Relaxed structures from a DFT study of the gas-phase reaction Ru(C6H6)(chd) + Si(O)(OSiH3)3 → Ru(cyclo[CH2CHCHCHCHCH])(C6H6) + Si(OH)(OSiH3)3; second reactant: a molecular model of a non-bridging oxygen, surface modeled: silica, chd: 1,3-cyclohexadiene

They can include metastable forms and fragments. Learned potentials proposed many of the starting structures.

The products' complex (12 C, 23 H, 4 O, 1 Ru and 4 Si atoms, doublet), relaxed in ωB97X-D3(BJ):
44
pbc="F F F"
Ru 1.074 1.741 0.069
C 2.174 1.365 1.88
H 3.23 1.636 1.96
C 1.153 2.338 2.085
H 1.396 3.385 2.285
C -0.179 1.865 1.845
H -0.977 2.616 1.871
C -0.56 0.498 2.408
H -1.502 0.151 1.954
H -0.763 0.563 3.497
C 0.545 -0.489 2.14
H 0.335 -1.561 2.169
H -1.001 0.179 -0.196
C 1.804 -0.049 1.86
H 2.595 -0.774 1.641
C 1.597 3.563 -1.123
H 1.877 4.553 -0.756
C 2.588 2.57 -1.321
H 3.635 2.793 -1.107
C 2.219 1.266 -1.768
H 2.984 0.499 -1.899
C 0.862 0.967 -2.049
H 0.578 -0.033 -2.384
C -0.138 1.934 -1.781
H -1.189 1.687 -1.938
C 0.23 3.23 -1.302
H -0.546 3.964 -1.081
O -1.695 -0.432 -0.5
Si -1.353 -2.019 -0.601
O -2.398 -2.62 -1.69
Si -3.18 -1.903 -2.946
H -4.358 -1.142 -2.462
H -3.629 -2.972 -3.871
H -2.265 -0.98 -3.668
O 0.168 -2.264 -1.102
Si 1.612 -2.879 -0.636
H 1.622 -3.208 0.81
H 1.887 -4.111 -1.419
H 2.67 -1.879 -0.927
O -1.55 -2.801 0.807
Si -2.645 -2.807 2.031
H -3.709 -1.802 1.778
H -1.946 -2.481 3.299
H -3.25 -4.158 2.136

The reactants' complex (12 C, 23 H, 4 O, 1 Ru and 4 Si atoms, doublet), relaxed in ωB97X-D3(BJ):
44
pbc="F F F"
Ru 0.143 0.288 0.885
C 1.579 -0.02 2.399
H 2.116 0.82 2.845
C 0.285 -0.406 2.847
H -0.214 0.127 3.662
C -0.388 -1.37 2.015
H -1.45 -1.542 2.218
C 0.384 -2.573 1.484
H -0.2 -3.035 0.674
H 0.472 -3.332 2.281
C 1.772 -2.14 0.971
H 2.583 -2.689 1.48
H 1.873 -2.373 -0.101
C 1.98 -0.645 1.174
H 2.86 -0.22 0.677
C 2.516 2.605 0.087
H 3.36 2.323 -0.548
C 1.206 2.435 -0.384
H 1.023 2.046 -1.388
C 0.117 2.813 0.421
H -0.898 2.75 0.021
C 0.352 3.325 1.71
H -0.494 3.619 2.338
C 1.658 3.495 2.169
H 1.837 3.907 3.166
C 2.741 3.141 1.354
H 3.764 3.281 1.715
O -1.064 0.327 -0.708
Si -1.598 -0.988 -1.436
O -0.353 -1.917 -1.964
Si 1.013 -1.544 -2.781
H 1.792 -0.493 -2.069
H 0.695 -1.048 -4.146
H 1.846 -2.768 -2.881
O -2.525 -1.953 -0.507
Si -4.034 -2.57 -0.662
H -5.041 -1.483 -0.78
H -4.13 -3.452 -1.853
H -4.322 -3.366 0.559
O -2.501 -0.547 -2.735
Si -2.65 0.951 -3.389
H -1.315 1.521 -3.714
H -3.356 1.877 -2.466
H -3.436 0.822 -4.642
